Relaxed point defects in MgCd4Te5 (I-4)

Each is one defect in a periodic cell, named by the atoms that it adds and removes. Nearby atoms may have rearranged, and its site needn't be the most stable one. Unless it was free, the lattice is the bulk crystal's, which may come from another functional.

One interstitial Te atom (Cd20Mg5Te26, charge -2), loosely relaxed in r2SCAN+rVV10:
51
Lattice="0 10.2794 0 -10.2794 0 0 -5.1397 5.1397 16.2515" pbc="T T T"
Cd -4.152 2.087 0.084
Cd -8.212 4.103 0.098
Cd -2.089 6.092 0.071
Te -9.513 1.982 1.429
Te -5.088 10.09 1.441
Te -1.019 8.207 1.611
Te -3.238 4.165 1.769
Te -7.097 6.055 1.791
Cd -7.544 10.715 2.718
Cd -1.079 3.118 3.259
Cd -9.301 7.055 3.255
Cd -3.048 9.36 3.269
Mg -5.217 4.976 3.724
Te -6.392 2.44 4.107
Te -4.006 7.337 4.878
Te -8.317 9.103 4.895
Te -2.035 11.376 4.944
Te -10.277 5.071 4.956
Cd -8.036 3.789 6.128
Cd -4.335 2.107 6.29
Mg -10.266 10.304 6.502
Te -5.443 4.621 6.625
Cd -6.213 8.108 6.621
Cd -12.336 6.115 6.686
Te -11.381 8.378 8.146
Te -5.124 10.328 8.075
Te -9.116 12.291 8.07
Te -12.947 4.064 8.499
Te -7.548 6.463 8.483
Mg -5.131 5.246 9.406
Cd -3.127 9.38 9.796
Cd -7.075 11.396 9.757
Cd -10.861 3.153 9.958
Cd -9.436 7.618 10.027
Te -4.136 7.18 11.294
Te -6.069 13.553 11.28
Te -12.235 11.358 11.449
Te -10.18 5.324 11.582
Te -8.173 9.536 11.602
Cd -4.124 12.378 12.941
Cd -8.108 4.149 13.024
Cd -12.432 6.154 13.019
Cd -6.093 8.241 12.999
Mg -10.329 10.291 13.112
Te -9.187 12.309 14.586
Te -7.202 6.236 14.663
Te -11.337 8.226 14.651
Te -5.099 10.323 14.663
Te -13.38 14.358 14.69
Cd -11.306 13.13 16.215
Mg -5.244 15.31 16.156

One interstitial Te atom (Cd20Mg5Te26, charge -1, atomic moments summing to 0.6 μB), loosely relaxed in r2SCAN+rVV10:
51
Lattice="0 10.2794 0 -10.2794 0 0 -5.1397 5.1397 16.2515" pbc="T T T"
Cd -8.217 4.073 0.037
Cd -4.107 2.084 0.069
Cd -2.085 6.075 0.075
Te -9.416 1.976 1.494
Te -5.052 10.11 1.472
Te -0.972 8.197 1.583
Te -7.095 6.041 1.72
Te -3.253 4.159 1.768
Cd -7.398 10.827 2.821
Cd -1.132 3.02 3.212
Cd -9.25 7.038 3.206
Cd -2.972 9.335 3.232
Mg -5.283 5.047 3.665
Te -6.253 2.537 4.361
Te -3.999 7.282 4.807
Te -10.33 5.042 4.851
Te -8.315 9.116 4.859
Te -2.116 11.364 4.973
Cd -8.337 3.546 6.118
Cd -6.045 8.442 6.416
Mg -10.334 10.228 6.438
Cd -4.261 2.46 6.485
Cd -12.318 6.163 6.535
Te -6.099 4.926 6.854
Te -11.364 8.283 8.113
Te -5.003 10.537 8.071
Te -9.215 12.101 8.127
Te -2.788 4.139 8.31
Te -6.937 7.222 8.824
Mg -5.102 5.198 9.573
Cd -3.146 9.278 9.776
Cd -7.101 11.237 9.797
Cd -11.091 13.268 9.841
Cd -9.462 7.328 9.905
Te -6.114 13.46 11.278
Te -4.025 7.135 11.407
Te -12.304 11.277 11.448
Te -10.214 5.124 11.452
Te -8.274 9.37 11.576
Cd -8.119 4.123 13.019
Cd -6.105 8.212 12.983
Cd -4.145 12.359 12.97
Cd -12.297 6.136 13.057
Mg -10.332 10.302 13.108
Te -9.18 12.299 14.593
Te -7.181 6.193 14.66
Te -11.285 8.222 14.657
Te -5.125 10.288 14.655
Te -13.347 14.345 14.67
Cd -11.284 13.169 16.211
Mg -5.176 15.332 16.165

Te in place of one Mg atom (Cd20Mg4Te26, charge +2), relaxed in r2SCAN+rVV10:
50
Lattice="0 10.2794 0 -10.2794 0 0 -5.1397 5.1397 16.2515" pbc="T T T"
Te -0.011 0.002 0.004
Cd -4.151 2.105 0.069
Cd -6.12 8.17 0.07
Te -5.132 10.278 1.617
Te -9.188 2.18 1.727
Te -3.099 4.145 1.664
Te -7.166 6.129 1.664
Te -1.078 8.116 1.707
Cd -1.107 3.109 3.342
Mg -5.132 5.139 3.281
Cd -9.151 7.18 3.334
Cd -3.161 9.298 3.359
Cd -7.11 11.267 3.35
Te -6.151 3.122 4.868
Te -10.276 5.152 4.891
Te -4.12 7.159 4.869
Te -8.239 9.271 4.928
Te -2.024 11.293 4.931
Cd -4.12 2.065 6.518
Cd -8.216 4.107 6.528
Cd -12.338 6.178 6.533
Cd -6.157 8.206 6.522
Mg -10.271 10.279 6.534
Te -3.1 4.124 8.139
Te -7.174 6.15 8.146
Te -11.282 8.247 8.108
Te -5.132 10.275 8.123
Te -9.261 12.315 8.106
Cd -11.311 3.074 9.717
Mg -5.134 5.138 9.708
Cd -9.248 7.192 9.728
Cd -13.339 9.27 9.73
Cd -7.205 11.285 9.724
Te -4.115 7.17 11.308
Te -6.155 13.386 11.306
Te -10.286 5.133 11.366
Te -8.267 9.261 11.387
Te -12.29 11.3 11.39
Cd -12.325 6.245 12.926
Cd -6.105 8.316 12.877
Cd -4.171 12.244 12.884
Cd -8.24 14.302 12.91
Mg -10.278 10.282 12.98
Te -7.286 6.233 14.515
Te -13.271 14.315 14.523
Te -11.258 8.237 14.586
Te -5.132 10.275 14.634
Te -9.287 12.32 14.59
Cd -13.292 9.303 16.177
Cd -7.256 11.24 16.171

Te in place of one Mg atom (Cd20Mg4Te26, charge +1, atomic moments summing to 0.6 μB), loosely relaxed in r2SCAN+rVV10:
50
Lattice="0 10.2794 0 -10.2794 0 0 -5.1397 5.1397 16.2515" pbc="T T T"
Te -0.472 0.212 0.358
Te -3.083 4.079 1.646
Te -7.112 6.154 1.63
Te -5.088 10.25 1.593
Te -9.086 2.233 1.772
Te -1.089 7.977 1.765
Mg -5.103 5.127 3.245
Cd -11.31 3.115 3.318
Cd -9.104 7.147 3.319
Cd -3.131 9.234 3.34
Cd -7.04 11.255 3.331
Te -6.128 3.13 4.867
Te -10.27 5.163 4.921
Te -4.143 7.138 4.887
Te -8.228 9.273 4.911
Te -2.019 11.289 4.89
Cd -4.091 2.069 6.503
Cd -8.206 4.1 6.522
Cd -12.342 6.189 6.539
Cd -6.172 8.203 6.528
Mg -10.273 10.285 6.5
Te -3.096 4.125 8.144
Te -11.271 8.262 8.099
Te -5.115 10.275 8.108
Te -9.252 12.302 8.095
Te -7.168 6.141 8.157
Mg -5.13 5.133 9.732
Cd -9.243 7.197 9.731
Cd -13.336 9.261 9.735
Cd -7.185 11.289 9.719
Cd -11.304 13.342 9.716
Te -10.293 5.133 11.343
Te -4.081 7.157 11.31
Te -6.112 13.358 11.312
Te -8.248 9.267 11.372
Te -12.292 11.294 11.383
Cd -6.081 8.307 12.87
Cd -8.243 14.265 12.864
Cd -12.338 6.149 12.989
Mg -10.269 10.281 12.97
Cd -14.353 12.355 12.971
Te -7.359 6.24 14.401
Te -11.294 8.249 14.554
Te -5.118 10.292 14.597
Te -9.282 12.311 14.586
Te -13.409 14.418 14.643
Cd -9.308 7.222 16.241
Cd -13.298 9.323 16.174
Cd -7.254 11.195 16.158
Cd -11.333 13.373 16.215

Mg in place of one Te atom (Cd20Mg6Te24, charge +2), relaxed in r2SCAN+rVV10:
50
Lattice="0 10.2794 0 -10.2794 0 0 -5.1397 5.1397 16.2515" pbc="T T T"
Cd -4.362 2.1 0.055
Cd -6.234 8.106 0.052
Cd -8.605 3.799 0.664
Te -5.058 10.16 1.623
Te -3.029 4.09 1.666
Te -7.147 6.017 1.687
Te -0.933 8.16 1.71
Cd -10.608 3.094 2.841
Mg -5.076 5.19 3.317
Cd -9.086 7.164 3.355
Cd -2.933 9.313 3.355
Cd -6.666 11.079 3.659
Te -1.779 11.505 4.658
Te -10.215 5.074 4.841
Te -6.056 3.163 4.921
Te -4.039 7.213 4.877
Te -8.214 9.255 4.998
Cd -3.864 2.089 6.417
Cd -12.273 6.129 6.51
Mg -10.296 10.374 6.491
Cd -8.204 4.108 6.562
Cd -6.081 8.199 6.579
Te -11.237 8.261 8.042
Te -5.034 10.346 8.074
Te -3.025 4.114 8.18
Te -7.132 6.147 8.182
Te -9.228 12.32 8.159
Mg -5.097 5.109 9.741
Cd -9.211 7.25 9.723
Cd -13.307 9.227 9.695
Cd -7.138 11.272 9.726
Cd -11.255 13.364 9.818
Te -4.082 7.161 11.328
Te -10.314 5.241 11.405
Te -8.318 9.314 11.436
Te -12.255 11.232 11.409
Te -6.126 13.366 11.372
Cd -6.138 8.293 12.819
Cd -8.335 14.225 12.839
Cd -14.288 12.376 12.911
Cd -12.344 6.266 13.08
Mg -10.378 10.169 13.154
Te -7.266 6.213 14.64
Te -9.32 12.305 14.616
Te -5.112 10.262 14.682
Te -13.354 14.396 14.659
Te -11.63 8.306 14.879
Mg -5.366 14.972 15.974
Mg -6.187 8.193 16.246
Cd -7.252 11.39 16.247

Mg in place of one Te atom (Cd20Mg6Te24, charge +4), relaxed in r2SCAN+rVV10:
50
Lattice="0 10.2794 0 -10.2794 0 0 -5.1397 5.1397 16.2515" pbc="T T T"
Te -9.159 1.98 1.588
Te -3.144 4.164 1.623
Te -7.078 6.081 1.559
Te -1.036 8.252 1.593
Te -5.132 10.257 1.66
Cd -1.24 2.521 2.826
Cd -8.857 7.678 2.825
Mg -2.22 6.289 3.034
Mg -5.268 5.09 3.346
Cd -7.166 11.264 3.31
Cd -3.102 9.448 3.351
Te -6.197 3.071 4.888
Te -4.03 7.145 4.887
Te -8.178 9.229 4.961
Te -2.003 11.361 5.018
Mg -10.228 10.264 6.506
Cd -4.179 12.333 6.541
Cd -6.216 8.269 6.702
Cd -7.802 3.847 6.997
Cd -2.437 6.343 7.112
Te -11.178 8.29 8.172
Te -5.045 10.26 8.19
Te -9.282 12.204 8.205
Te -3.092 3.982 8.258
Te -7.099 6.163 8.256
Cd -7.147 11.238 9.821
Mg -5.074 5.106 9.876
Cd -9.219 7.16 9.87
Cd -13.268 9.25 9.855
Cd -11.238 13.337 9.893
Te -10.241 5.127 11.443
Te -4.051 7.159 11.377
Te -8.204 9.233 11.432
Te -6.118 13.335 11.365
Te -12.254 11.273 11.461
Cd -6.123 8.188 12.948
Cd -8.131 4.114 12.974
Cd -12.31 6.158 13.028
Mg -10.211 10.269 13.002
Cd -14.342 12.343 12.968
Te -7.103 6.147 14.645
Te -11.265 8.26 14.598
Te -5.049 10.235 14.559
Te -9.229 12.342 14.559
Te -13.306 14.352 14.649
Cd -9.334 6.961 16.042
Cd -7.141 11.267 15.964
Mg -15.292 5.202 16.104
Cd -13.351 9.203 16.182
Cd -11.223 13.345 16.2

Mg in place of one Te atom (Cd20Mg6Te24, charge -2), relaxed in r2SCAN+rVV10:
50
Lattice="0 10.2794 0 -10.2794 0 0 -5.1397 5.1397 16.2515" pbc="T T T"
Cd -8.218 3.964 0.042
Cd -2.082 6.12 0.105
Mg -10.293 10.143 0.156
Te -3.116 3.918 1.508
Te -6.962 6.04 1.509
Te -9.26 1.934 1.674
Te -5.099 10.227 1.653
Te -0.842 7.999 1.848
Mg -4.999 5.01 3.233
Cd -3.028 9.184 3.305
Cd -7.075 1.144 3.351
Cd -11.144 3.352 3.419
Cd -8.607 6.6 3.726
Mg -11.404 5.925 4.122
Te -1.99 11.317 4.839
Te -3.85 6.983 4.932
Te -8.129 9.286 4.873
Te -6.331 3.303 4.952
Cd -9.231 5.177 6.032
Cd -4.172 2.113 6.305
Cd -6.079 8.195 6.51
Mg -10.205 10.352 6.494
Cd -11.78 5.72 6.975
Te -9.237 12.598 7.832
Te -7.228 6.129 8.059
Te -5.12 10.333 8.084
Te -11.314 8.372 8.153
Te -3.259 3.978 8.294
Cd -7.339 11.386 9.523
Mg -5.277 5.147 9.745
Cd -9.207 7.288 9.702
Cd -11.26 13.248 9.652
Cd -3.097 9.342 9.782
Te -10.286 5.133 11.287
Te -4.184 7.184 11.304
Te -6.191 13.322 11.315
Te -8.198 9.341 11.377
Te -12.284 11.321 11.478
Cd -8.237 4.091 12.937
Cd -12.403 6.085 12.893
Cd -6.182 8.205 13.036
Mg -10.245 10.25 13.022
Cd -4.158 12.319 13.015
Te -11.361 8.167 14.489
Te -9.21 12.301 14.6
Te -7.118 6.048 14.655
Te -5.129 10.251 14.677
Te -13.426 14.388 14.663
Cd -9.326 7.089 16.117
Cd -11.283 13.367 16.217

Mg in place of one Te atom (Cd20Mg6Te24, charge -4), relaxed in r2SCAN+rVV10:
50
Lattice="0 10.2794 0 -10.2794 0 0 -5.1397 5.1397 16.2515" pbc="T T T"
Cd -2.08 6.262 0.042
Cd -8.132 4.12 0.09
Cd -6.183 8.07 0.132
Mg -0.042 10.119 0.059
Te -9.185 1.904 1.485
Te -3.179 4.133 1.532
Te -5.148 10.253 1.641
Te -0.901 8.125 1.743
Te -7.389 6.187 1.803
Cd -10.91 3.717 3.002
Mg -5.194 5.164 3.17
Cd -3.006 9.261 3.276
Cd -7.254 11.221 3.377
Cd -9.872 6.128 4.028
Te -6.041 3.074 4.812
Te -4.305 7.246 4.826
Te -8.447 9.093 4.774
Te -1.884 11.466 4.758
Mg -10.888 3.966 5.803
Cd -8.201 4.768 5.86
Cd -11.952 6.563 5.876
Cd -3.968 2.098 6.44
Cd -6.341 8.349 6.442
Mg -10.204 10.408 6.462
Te -9.165 12.558 7.936
Te -3.023 4.279 8.029
Te -11.296 8.404 8.1
Te -5.128 10.352 8.083
Te -7.083 6.227 8.204
Cd -11.3 3.068 9.607
Mg -5.062 5.136 9.707
Cd -9.25 7.249 9.658
Cd -3.097 9.294 9.73
Cd -7.303 11.338 9.661
Te -10.285 5.15 11.312
Te -6.115 13.387 11.314
Te -4.117 7.187 11.354
Te -8.205 9.265 11.403
Te -12.292 11.345 11.385
Cd -8.208 4.115 12.941
Cd -12.349 6.131 12.99
Mg -10.25 10.295 12.963
Cd -14.39 12.344 13.02
Cd -6.165 8.208 13.059
Te -11.304 8.261 14.525
Te -9.281 12.336 14.562
Te -7.163 6.099 14.668
Te -5.118 10.282 14.668
Te -13.355 14.376 14.672
Cd -9.304 7.166 16.236

Mg in place of one Te atom (Cd20Mg6Te24, charge +1, atomic moments summing to 0.4 μB), relaxed in r2SCAN+rVV10:
50
Lattice="0 10.2794 0 -10.2794 0 0 -5.1397 5.1397 16.2515" pbc="T T T"
Cd -4.274 2.029 0.016
Mg -0.962 3.115 0.07
Cd -6.193 8.073 0.104
Cd -8.199 3.136 1.176
Te -3.056 4.132 1.637
Te -7.226 5.922 1.627
Te -5.105 10.184 1.65
Te -0.951 8.218 1.702
Cd -10.767 2.923 2.943
Cd -7.193 1.206 3.092
Mg -5.15 5.203 3.297
Cd -9.096 7.168 3.313
Cd -3.004 9.294 3.341
Te -10.206 5.041 4.797
Te -8.178 9.392 4.782
Te -1.85 11.421 4.761
Te -6.051 3.118 4.876
Te -4.057 7.189 4.875
Cd -3.947 2.061 6.447
Cd -6.143 8.291 6.446
Cd -8.155 4.1 6.504
Cd -12.271 6.088 6.473
Mg -10.222 10.301 6.451
Te -11.247 8.236 8.022
Te -7.141 6.203 8.101
Te -5.076 10.315 8.099
Te -9.235 12.319 8.116
Te -3.049 4.11 8.176
Mg -5.123 5.161 9.714
Cd -9.214 7.228 9.712
Cd -13.304 9.222 9.705
Cd -7.173 11.298 9.747
Cd -11.266 13.337 9.8
Te -10.304 5.212 11.394
Te -4.085 7.167 11.352
Te -8.325 9.307 11.429
Te -12.295 11.249 11.438
Te -6.13 13.398 11.368
Cd -6.099 8.412 12.86
Cd -8.289 14.305 12.907
Cd -14.336 12.4 12.993
Cd -12.323 6.247 13.106
Mg -10.376 10.177 13.164
Te -7.148 6.237 14.646
Te -9.291 12.314 14.613
Te -13.342 14.414 14.733
Te -4.979 10.236 14.763
Te -11.562 8.283 14.878
Cd -7.173 11.417 16.202
Mg -5.208 15.243 16.206

Mg in place of one Te atom (Cd20Mg6Te24, charge -1, atomic moments summing to 0.4 μB), relaxed in r2SCAN+rVV10:
50
Lattice="0 10.2794 0 -10.2794 0 0 -5.1397 5.1397 16.2515" pbc="T T T"
Cd -8.175 4.03 0.009
Cd -2.03 6.208 0.043
Mg -10.27 10.164 0.137
Te -6.927 6.071 1.52
Te -9.188 1.959 1.649
Te -3.047 4.06 1.605
Te -5.078 10.247 1.68
Te -0.827 8.033 1.855
Cd -11.181 3.113 3.311
Mg -5.038 5.041 3.301
Cd -3.01 9.205 3.303
Cd -7.067 1.104 3.392
Cd -8.678 6.531 3.678
Mg -11.45 5.912 4.046
Te -8.159 9.21 4.847
Te -2.012 11.321 4.916
Te -6.369 3.293 4.97
Te -3.831 7.004 4.95
Cd -9.345 5.012 6.01
Cd -4.22 2.143 6.372
Cd -6.127 8.197 6.542
Mg -10.179 10.314 6.51
Cd -11.893 5.744 6.901
Te -9.251 12.583 7.828
Te -7.308 6.077 7.971
Te -11.317 8.325 8.125
Te -5.128 10.314 8.09
Te -3.266 3.992 8.322
Cd -7.329 11.405 9.542
Mg -5.33 5.159 9.717
Cd -9.211 7.269 9.695
Cd -11.259 13.249 9.672
Cd -3.092 9.307 9.774
Te -10.284 5.138 11.296
Te -4.18 7.167 11.304
Te -6.196 13.346 11.325
Te -8.196 9.331 11.35
Te -12.278 11.293 11.462
Cd -12.374 6.12 12.919
Cd -8.234 4.125 12.956
Cd -6.171 8.225 13.01
Mg -10.227 10.245 13.013
Cd -4.133 12.343 12.988
Te -11.275 8.171 14.55
Te -9.208 12.313 14.592
Te -7.099 6.089 14.674
Te -5.109 10.268 14.659
Te -13.403 14.4 14.665
Cd -9.236 7.12 16.213
Cd -11.259 13.398 16.214

Mg in place of one Te atom (Cd20Mg6Te24, charge -3, atomic moments summing to 0.4 μB), relaxed in r2SCAN+rVV10:
50
Lattice="0 10.2794 0 -10.2794 0 0 -5.1397 5.1397 16.2515" pbc="T T T"
Cd -8.133 4.119 0.074
Cd -2.078 6.257 0.06
Cd -6.208 8.079 0.132
Mg -0.035 10.082 0.086
Te -9.182 1.896 1.472
Te -3.19 4.122 1.531
Te -5.152 10.26 1.628
Te -7.386 6.171 1.806
Te -0.876 8.078 1.816
Cd -10.943 3.668 2.951
Mg -5.187 5.169 3.177
Cd -3.014 9.27 3.241
Cd -7.267 11.201 3.36
Cd -9.865 6.034 4.056
Te -6.046 3.054 4.798
Te -4.278 7.263 4.83
Te -8.451 9.081 4.786
Te -1.873 11.491 4.762
Mg -10.883 3.946 5.777
Cd -8.119 4.802 5.877
Cd -11.971 6.527 5.934
Cd -3.98 2.095 6.438
Cd -6.33 8.352 6.441
Mg -10.211 10.396 6.468
Te -9.195 12.597 7.891
Te -3.007 4.276 8.01
Te -11.303 8.401 8.106
Te -5.132 10.361 8.084
Te -7.077 6.244 8.213
Cd -11.301 3.081 9.627
Cd -7.281 11.393 9.634
Mg -5.047 5.143 9.698
Cd -9.252 7.257 9.673
Cd -3.103 9.301 9.741
Te -10.286 5.162 11.321
Te -6.132 13.409 11.314
Te -4.116 7.188 11.355
Te -8.204 9.311 11.37
Te -12.289 11.353 11.383
Cd -8.221 4.133 12.963
Cd -12.355 6.133 13.003
Cd -6.173 8.216 13.036
Mg -10.242 10.314 12.967
Cd -4.126 12.328 13.006
Te -11.301 8.271 14.516
Te -9.279 12.349 14.59
Te -7.145 6.106 14.679
Te -5.131 10.276 14.666
Te -13.371 14.361 14.663
Cd -9.306 7.169 16.211

Cd in place of one Te atom (Cd21Mg5Te24, charge +4), relaxed in r2SCAN+rVV10:
50
Lattice="0 10.2794 0 -10.2794 0 0 -5.1397 5.1397 16.2515" pbc="T T T"
Te -1.002 8.304 1.54
Te -9.15 2.002 1.62
Te -3.179 4.101 1.576
Te -7.065 6.069 1.597
Te -5.128 10.249 1.662
Cd -1.237 2.562 2.846
Cd -8.882 7.652 2.828
Cd -2.264 6.307 2.977
Cd -3.063 9.476 3.33
Cd -7.153 11.261 3.322
Mg -5.234 5.083 3.374
Te -6.173 3.059 4.904
Te -4.074 7.199 4.907
Te -8.191 9.223 4.95
Te -1.982 11.369 5.026
Mg -10.218 10.258 6.517
Cd -4.156 12.318 6.56
Cd -6.268 8.289 6.736
Cd -7.792 3.84 6.994
Cd -2.455 6.355 7.078
Te -11.187 8.283 8.17
Te -5.047 10.259 8.208
Te -9.28 12.209 8.208
Te -3.092 4 8.252
Te -7.107 6.152 8.268
Cd -7.155 11.24 9.829
Mg -5.074 5.102 9.881
Cd -9.232 7.156 9.866
Cd -13.268 9.24 9.865
Cd -11.247 13.347 9.88
Te -10.234 5.119 11.444
Te -4.054 7.15 11.387
Te -8.208 9.227 11.432
Te -6.113 13.329 11.37
Te -12.254 11.28 11.453
Cd -6.126 8.191 12.948
Cd -12.304 6.144 13.023
Mg -10.215 10.271 12.993
Cd -14.339 12.337 12.976
Cd -8.13 14.374 12.974
Te -7.103 6.139 14.633
Te -11.279 8.263 14.585
Te -5.032 10.222 14.567
Te -9.239 12.334 14.566
Te -13.292 14.344 14.654
Cd -7.136 11.26 15.948
Cd -9.368 6.909 15.99
Mg -15.249 5.275 16.074
Cd -13.335 9.211 16.212
Cd -11.227 13.323 16.226

Cd in place of one Te atom (Cd21Mg5Te24, charge -2), relaxed in r2SCAN+rVV10:
50
Lattice="0 10.2794 0 -10.2794 0 0 -5.1397 5.1397 16.2515" pbc="T T T"
Cd -8.233 4.059 0.091
Cd -2.05 6.198 0.095
Te -3.293 4.054 1.461
Te -7.028 6.169 1.536
Te -9.344 1.971 1.604
Te -0.891 8.207 1.673
Te -5.141 10.258 1.696
Cd -1.32 3.026 3.225
Cd -7.18 1.224 3.298
Mg -5.115 5.125 3.294
Cd -3.079 9.037 3.289
Cd -8.918 7.111 3.458
Cd -10.422 5.108 4.286
Te -8.096 9.39 4.934
Te -2.181 11.185 4.898
Te -6.46 3.368 4.978
Te -3.815 6.917 4.994
Cd -4.304 2.145 6.35
Cd -5.947 8.189 6.379
Mg -10.271 10.334 6.457
Cd -8.892 4.873 6.616
Cd -11.672 5.623 6.764
Te -11.298 8.262 8.041
Te -9.245 12.453 7.964
Te -5.129 10.314 8.089
Te -3.205 4.005 8.227
Te -7.083 6.327 8.232
Cd -7.282 11.315 9.619
Cd -9.251 7.337 9.737
Cd -13.329 9.29 9.691
Cd -11.307 13.245 9.694
Mg -5.158 5.134 9.785
Te -10.288 5.144 11.264
Te -4.144 7.216 11.315
Te -6.161 13.334 11.312
Te -8.245 9.347 11.441
Te -12.296 11.261 11.449
Cd -8.231 4.114 12.905
Cd -12.365 6.134 12.903
Cd -6.168 8.24 13.012
Cd -4.134 12.311 12.999
Mg -10.278 10.279 13.08
Te -11.382 8.199 14.548
Te -7.172 6.119 14.593
Te -9.206 12.349 14.582
Te -13.395 14.403 14.6
Te -5.138 10.274 14.672
Cd -9.343 7.075 16.145
Cd -11.269 13.414 16.2
Mg -5.163 15.361 16.247

Cd in place of one Te atom (Cd21Mg5Te24, charge -4), loosely relaxed in r2SCAN+rVV10:
50
Lattice="0 10.2794 0 -10.2794 0 0 -5.1397 5.1397 16.2515" pbc="T T T"
Cd -8.131 4.091 0.089
Cd -2.088 6.24 0.054
Cd -6.176 8.103 0.111
Mg -0.04 10.13 0.054
Te -9.175 1.893 1.499
Te -3.18 4.118 1.549
Te -5.135 10.247 1.645
Te -0.919 8.138 1.712
Te -7.338 6.178 1.752
Cd -10.866 3.795 2.966
Mg -5.198 5.137 3.189
Cd -3.023 9.206 3.307
Cd -7.221 11.24 3.382
Cd -9.699 6.193 3.963
Te -1.912 11.379 4.744
Te -6.037 3.064 4.85
Te -8.416 9.145 4.804
Te -4.327 7.203 4.851
Cd -10.891 4.067 5.75
Cd -11.859 6.694 5.733
Cd -8.19 4.75 5.939
Cd -3.918 2.094 6.455
Cd -6.333 8.346 6.477
Mg -10.218 10.432 6.481
Te -9.115 12.506 8.01
Te -3.076 4.271 8.088
Te -11.277 8.392 8.116
Te -5.109 10.343 8.112
Te -7.085 6.232 8.248
Cd -11.306 3.07 9.567
Cd -9.258 7.241 9.687
Cd -13.356 9.275 9.743
Cd -7.28 11.286 9.698
Mg -5.089 5.089 9.753
Te -10.291 5.135 11.32
Te -4.122 7.172 11.361
Te -8.21 9.244 11.446
Te -12.282 11.345 11.386
Te -6.14 13.352 11.364
Cd -8.226 4.117 12.957
Cd -12.351 6.12 12.986
Mg -10.266 10.292 12.977
Cd -14.381 12.313 13.025
Cd -6.144 8.197 13.062
Te -11.303 8.244 14.528
Te -9.28 12.328 14.57
Te -7.166 6.105 14.669
Te -5.12 10.263 14.68
Te -13.366 14.367 14.662
Cd -9.306 7.164 16.245

Cd in place of one Te atom (Cd21Mg5Te24, charge +1, atomic moments summing to 0.4 μB), relaxed in r2SCAN+rVV10:
50
Lattice="0 10.2794 0 -10.2794 0 0 -5.1397 5.1397 16.2515" pbc="T T T"
Te -7.063 6.171 1.526
Te -9.247 2.106 1.621
Te -3.108 4.214 1.612
Te -0.971 8.289 1.602
Te -5.118 10.311 1.609
Cd -1.208 2.866 3.09
Cd -9.131 7.134 3.123
Mg -5.135 5.199 3.238
Cd -3.064 9.256 3.216
Cd -7.211 11.266 3.227
Cd -10.475 5.292 4.739
Te -6.153 3.113 4.783
Te -4.096 7.187 4.846
Te -8.259 9.226 4.844
Te -2.057 11.286 4.946
Cd -6.158 8.255 6.436
Mg -10.263 10.221 6.468
Cd -4.168 12.319 6.51
Cd -2.203 6.002 6.593
Cd -7.862 3.935 6.79
Te -11.334 8.181 8.021
Te -7.2 6.234 8.146
Te -5.181 10.267 8.135
Te -9.336 12.287 8.094
Te -3.215 4.031 8.257
Cd -13.35 9.246 9.718
Mg -5.202 5.184 9.808
Cd -9.337 7.216 9.752
Cd -7.238 11.305 9.773
Cd -11.334 13.363 9.809
Te -6.172 13.384 11.348
Te -10.274 5.14 11.384
Te -4.116 7.198 11.35
Te -8.272 9.252 11.384
Te -12.312 11.264 11.395
Cd -8.198 4.127 13.01
Cd -12.344 6.175 12.995
Cd -6.174 8.235 12.974
Mg -10.277 10.277 13.001
Cd -14.381 12.356 12.974
Te -7.158 6.181 14.642
Te -11.29 8.244 14.592
Te -5.144 10.299 14.594
Te -9.252 12.321 14.571
Te -13.402 14.428 14.633
Mg -15.406 5.194 16.248
Cd -9.235 7.23 16.223
Cd -13.354 9.289 16.194
Cd -7.159 11.401 16.21
Cd -11.274 13.429 16.17

Cd in place of one Te atom (Cd21Mg5Te24, charge +3, atomic moments summing to 0.5 μB), relaxed in r2SCAN+rVV10:
50
Lattice="0 10.2794 0 -10.2794 0 0 -5.1397 5.1397 16.2515" pbc="T T T"
Te -9.21 2.037 1.617
Te -3.178 4.195 1.589
Te -7.158 6.105 1.61
Te -1.113 8.242 1.557
Te -5.169 10.283 1.636
Cd -1.173 2.819 2.985
Cd -9.095 7.466 2.977
Mg -5.217 5.133 3.291
Cd -3.095 9.42 3.263
Cd -7.211 11.257 3.295
Cd -1.547 5.909 3.526
Te -6.149 3.072 4.844
Te -4.025 7.174 4.799
Te -8.197 9.187 4.93
Te -1.983 11.352 4.954
Mg -10.221 10.266 6.484
Cd -4.132 12.307 6.512
Cd -6.128 8.212 6.573
Cd -7.751 3.851 6.948
Cd -2.376 6.315 6.919
Te -11.207 8.277 8.133
Te -5.09 10.252 8.148
Te -3.087 4.021 8.205
Te -7.1 6.183 8.224
Te -9.274 12.231 8.174
Mg -5.077 5.122 9.846
Cd -9.233 7.167 9.83
Cd -13.311 9.245 9.804
Cd -7.161 11.243 9.813
Cd -11.257 13.349 9.855
Te -10.245 5.131 11.426
Te -4.059 7.164 11.382
Te -8.212 9.226 11.427
Te -12.287 11.276 11.422
Te -6.125 13.349 11.356
Cd -12.305 6.16 13.039
Cd -6.131 8.182 12.981
Mg -10.244 10.269 12.982
Cd -14.357 12.343 12.988
Cd -8.152 14.383 12.996
Te -11.261 8.264 14.608
Te -5.093 10.254 14.585
Te -9.284 12.333 14.56
Te -7.119 6.135 14.667
Te -13.352 14.381 14.658
Cd -7.194 11.293 16.038
Cd -9.278 7.079 16.144
Mg -15.335 5.179 16.203
Cd -13.352 9.223 16.193
Cd -11.282 13.346 16.228
